Relaxed surfaces of ZnAuF7 (Pmma)

Miller indices refer to the conventional cell with roughly a = 7.1 Å, b = 5.5 Å, c = 6.5 Å. A slab's termination, or an adsorbate's site, needn't be the most stable one. Unless it was free, the lattice is the bulk crystal's, which may come from another functional.

A (001) slab (4 Au, 28 F and 4 Zn atoms), relaxed in r2SCAN+rVV10:
36
Lattice="5.5569 0 0 0 7.1151 0 0 0 27.4583" pbc="T T F"
F 0 1.779 7.131
F 1.373 0.437 9.039
F 4.184 0.437 9.039
Au 0 1.779 9.025
F 1.373 3.121 9.039
F 4.184 3.121 9.039
F 2.778 5.336 9.988
F 0 5.336 10.193
Zn 2.778 0.003 10.566
Zn 2.778 3.555 10.566
F 0 1.779 10.93
F 2.778 1.779 11.158
F 1.379 4.001 12.093
F 4.178 4.001 12.093
Au 0 5.336 12.099
F 1.379 6.672 12.093
F 4.178 6.672 12.093
F 0 1.779 13.465
F 0 5.336 13.994
F 1.379 0.443 15.365
F 4.178 0.443 15.365
Au 0 1.779 15.359
F 1.379 3.114 15.365
F 4.178 3.114 15.365
F 2.778 5.336 16.3
F 0 5.336 16.528
Zn 2.778 3.56 16.892
Zn 2.778 7.112 16.892
F 0 1.779 17.266
F 2.778 1.779 17.47
F 1.373 3.994 18.419
F 4.184 3.994 18.419
Au 0 5.336 18.434
F 1.373 6.678 18.419
F 4.184 6.678 18.419
F 0 5.336 20.327

A (001) slab (6 Au, 42 F and 6 Zn atoms), relaxed in r2SCAN+rVV10 with the first 20 atoms held:
54
Lattice="5.5569 0 0 0 7.1151 0 0 0 33.8056" pbc="T T F"
F 0 1.779 13.457
F 0 5.336 14.001
F 1.382 0.441 15.367
F 4.175 0.441 15.367
Au 0 1.779 15.356
F 1.382 3.117 15.367
F 4.175 3.117 15.367
F 2.778 5.336 16.308
F 0 5.336 16.543
Zn 2.778 0 16.903
Zn 2.778 3.558 16.903
F 0 1.779 17.263
F 2.778 1.779 17.498
F 1.382 3.999 18.439
F 4.175 3.999 18.439
Au 0 5.336 18.449
F 1.382 6.674 18.439
F 4.175 6.674 18.439
F 0 1.779 19.805
F 0 5.336 20.348
F 0 1.779 7.127
F 1.373 0.437 9.036
F 4.184 0.437 9.036
Au 0 1.779 9.021
F 1.373 3.121 9.036
F 4.184 3.121 9.036
F 2.778 5.336 9.989
F 0 5.336 10.199
Zn 2.778 0.002 10.566
Zn 2.778 3.555 10.566
F 0 1.779 10.926
F 2.778 1.779 11.156
F 1.379 4 12.098
F 4.178 4 12.098
Au 0 5.336 12.106
F 1.379 6.673 12.098
F 4.178 6.673 12.098
F 1.379 0.443 21.707
F 4.178 0.443 21.707
Au 0 1.779 21.7
F 1.379 3.115 21.707
F 4.178 3.115 21.707
F 2.778 5.336 22.65
F 0 5.336 22.879
Zn 2.778 3.56 23.24
Zn 2.778 7.113 23.24
F 0 1.779 23.606
F 2.778 1.779 23.817
F 1.373 3.994 24.77
F 4.184 3.994 24.77
Au 0 5.336 24.785
F 1.373 6.678 24.77
F 4.184 6.678 24.77
F 0 5.336 26.678
